Relaxed point defects in OSr4Sb2 (I4/mmm)

Each is one defect in a periodic cell, named by the atoms that it adds and removes. Nearby atoms may have rearranged, and its site needn't be the most stable one. Unless it was free, the lattice is the bulk crystal's, which may come from another functional.

One O vacancy (O15Sb32Sr64, charge +2), relaxed in r2SCAN+rVV10:
111
Lattice="-9.9145 -9.9145 0 9.9145 -9.9145 0 0 0 17.2128" pbc="T T T"
Sr -0.001 -17.186 0.001
Sr -2.495 -14.852 0
O -0.001 -14.868 0.001
Sr 2.494 -14.851 0
Sr -4.939 -12.409 -0.001
Sr -0.001 -12.385 0
Sr 4.937 -12.409 0
Sr -7.273 -9.914 -0.002
O -4.954 -9.914 0.001
Sr -2.472 -9.914 -0.001
O 0 -9.915 0
Sr 2.47 -9.915 0
Sr 7.271 -9.915 0.002
Sr -4.939 -7.42 0
Sr -0.001 -7.444 0
Sr 4.937 -7.42 0.001
O -4.958 -4.957 -0.001
Sr -2.495 -4.977 0
Sr 2.494 -4.977 0
O 4.957 -4.957 -0.001
Sr -0.001 -2.643 0
Sb -7.489 -12.336 2.349
Sb -7.489 -7.493 2.349
Sb 7.491 -7.492 2.35
Sb -2.424 -2.422 2.349
Sb -2.487 -12.402 2.376
Sb 2.488 -12.402 2.376
Sb -2.486 -7.427 2.376
Sb 2.487 -7.427 2.377
Sr 0.001 -14.837 2.947
Sr -4.922 -9.914 2.947
Sr 0.001 -9.915 2.911
Sr 4.923 -9.914 2.946
Sr -4.957 -4.957 2.918
Sr 0.001 -4.992 2.947
Sr 4.957 -4.957 2.918
Sr 0 0 3.19
Sr -2.471 -12.384 5.725
Sr 2.468 -12.385 5.724
Sr -7.423 -7.424 5.737
Sr -2.471 -7.445 5.724
Sr 2.469 -7.445 5.724
Sr 7.423 -7.423 5.736
Sr -2.492 -2.492 5.736
Sr 2.492 -2.491 5.737
Sb -0.002 -14.877 6.233
Sb -4.963 -9.915 6.233
Sb 0 -9.914 6.227
Sb 4.96 -9.914 6.234
Sb -4.958 -4.957 6.225
Sb -0.001 -4.953 6.233
Sb 4.957 -4.958 6.225
Sb -0.001 0 6.32
Sr 0 -17.334 8.607
Sr -2.479 -14.867 8.607
Sr 2.479 -14.867 8.606
Sr -4.952 -12.393 8.606
O -2.478 -12.393 8.606
Sr 0 -12.389 8.606
O 2.479 -12.393 8.606
Sr 4.952 -12.393 8.607
Sr -7.42 -9.915 8.607
Sr -2.473 -9.915 8.605
Sr 2.474 -9.915 8.607
Sr 7.421 -9.915 8.608
O -7.43 -7.43 8.606
Sr -4.952 -7.436 8.606
O -2.478 -7.436 8.606
Sr 0 -7.441 8.606
O 2.479 -7.436 8.606
Sr 4.952 -7.436 8.607
O 7.431 -7.43 8.605
Sr -2.479 -4.962 8.607
Sr 2.479 -4.962 8.606
O -2.484 -2.484 8.605
Sr 0 -2.495 8.607
O 2.485 -2.484 8.606
Sb -9.911 -9.915 10.893
Sb 0.001 -14.877 10.979
Sb -4.959 -9.915 10.978
Sb 0.001 -9.915 10.985
Sb 4.962 -9.915 10.978
Sb -4.957 -4.958 10.988
Sb 0.001 -4.954 10.979
Sb 4.958 -4.957 10.988
Sr -2.469 -12.385 11.488
Sr 2.471 -12.384 11.488
Sr -7.422 -7.424 11.475
Sr -2.469 -7.444 11.488
Sr 2.471 -7.445 11.487
Sr 7.424 -7.425 11.474
Sr -2.491 -2.49 11.474
Sr 2.492 -2.491 11.475
Sr -0.001 0 14.019
Sr 4.955 -14.872 14.293
Sr -0.002 -14.837 14.264
Sr -4.923 -9.915 14.265
Sr -0.001 -9.915 14.301
Sr 4.921 -9.915 14.263
Sr -0.002 -4.992 14.264
Sr 4.956 -4.957 14.294
Sb -2.489 -12.402 14.836
Sb 2.486 -12.402 14.836
Sb -2.489 -7.426 14.836
Sb 2.486 -7.427 14.836
Sb 7.488 -12.336 14.863
Sb -7.493 -7.491 14.863
Sb 7.488 -7.493 14.863
Sb 2.422 -2.422 14.863
O 4.952 -9.914 17.21
O -0.001 -4.961 17.211

One Sr vacancy (O16Sb32Sr63, charge -2), relaxed in r2SCAN+rVV10:
111
Lattice="-9.9145 -9.9145 0 9.9145 -9.9145 0 0 0 17.2128" pbc="T T T"
Sr -2.384 -15.057 0
Sr 2.383 -15.057 0
O -0.001 -14.749 -0.001
Sr -4.96 -12.391 0
Sr -0.001 -12.384 0
Sr 4.959 -12.392 0
O -4.971 -9.903 0
Sr -2.485 -9.932 0
O -0.001 -9.899 0
Sr 2.484 -9.932 0
O 4.97 -9.903 0
Sr -7.532 -9.724 0
Sr 7.53 -9.724 0
Sr -4.922 -7.434 0
Sr -0.001 -7.437 0.001
Sr 4.921 -7.434 0.001
O -4.965 -4.964 0
O -0.001 -4.976 0
O 4.964 -4.964 0
Sr -2.482 -4.939 0
Sr 2.481 -4.939 0.001
Sr -0.001 -2.485 0.001
O -0.001 -0.113 -0.001
Sb -7.439 -12.377 2.368
Sb -2.476 -12.408 2.368
Sb 2.477 -12.408 2.368
Sb 7.44 -12.377 2.368
Sb -2.459 -7.436 2.377
Sb 2.459 -7.436 2.377
Sb -7.318 -7.435 2.456
Sb 7.322 -7.435 2.455
Sr 0 -19.666 2.72
Sr 0 -15.031 2.721
Sr -4.943 -14.861 2.869
Sr 4.943 -14.86 2.869
Sr -4.975 -9.923 2.871
Sr 0 -9.935 2.881
Sr 4.975 -9.923 2.87
Sr 0 -4.935 2.881
Sr -7.452 -12.373 5.678
Sr -2.467 -12.415 5.678
Sr 2.464 -12.415 5.678
Sr 7.448 -12.373 5.678
Sr -7.431 -7.437 5.713
Sr -2.487 -7.437 5.697
Sr 2.485 -7.438 5.696
Sr 7.429 -7.437 5.713
Sb -0.002 -14.876 6.208
Sb -4.947 -9.921 6.234
Sb -0.001 -9.914 6.228
Sb 4.944 -9.92 6.235
Sb 9.913 -9.912 6.207
Sb -4.946 -4.953 6.231
Sb -0.002 -4.959 6.229
Sb 4.944 -4.952 6.231
Sr -0.001 -17.352 8.607
Sr -2.479 -14.872 8.607
Sr 2.478 -14.872 8.606
Sr -4.959 -12.395 8.606
O -2.476 -12.399 8.606
Sr 0 -12.406 8.606
O 2.475 -12.399 8.607
Sr 4.958 -12.395 8.607
Sr -7.439 -9.916 8.607
Sr -2.476 -9.924 8.606
Sr 2.476 -9.924 8.607
Sr 7.437 -9.916 8.607
O -7.431 -7.436 8.606
Sr -4.951 -7.436 8.607
O -2.476 -7.438 8.607
Sr 0 -7.438 8.607
O 2.475 -7.438 8.606
Sr 4.95 -7.436 8.607
O 7.43 -7.436 8.606
Sr -2.476 -4.951 8.607
Sr 2.475 -4.951 8.607
O -2.474 -2.475 8.607
Sr -0.001 -2.466 8.607
O 2.473 -2.474 8.606
Sb 0 -19.826 11.006
Sb 0.001 -14.876 11.005
Sb -4.945 -9.92 10.979
Sb 0 -9.915 10.985
Sb 4.946 -9.921 10.979
Sb -4.946 -4.953 10.982
Sb 0.001 -4.959 10.985
Sb 4.946 -4.952 10.982
Sr -7.449 -12.373 11.535
Sr -2.465 -12.415 11.535
Sr 2.466 -12.415 11.536
Sr 7.451 -12.373 11.535
Sr -7.43 -7.437 11.5
Sr -2.486 -7.437 11.517
Sr 2.487 -7.437 11.516
Sr 7.43 -7.437 11.5
Sr -4.945 -14.86 14.344
Sr 4.941 -14.861 14.344
Sr -4.976 -9.923 14.343
Sr -0.001 -9.936 14.333
Sr 4.973 -9.923 14.342
Sr -0.002 -4.935 14.332
Sr -0.001 -19.665 14.493
Sr -0.001 -15.031 14.493
Sb -7.442 -12.376 14.845
Sb -2.478 -12.408 14.845
Sb 2.476 -12.408 14.845
Sb 7.438 -12.377 14.846
Sb -7.322 -7.436 14.758
Sb -2.46 -7.436 14.837
Sb 2.457 -7.436 14.837
Sb 7.316 -7.435 14.757
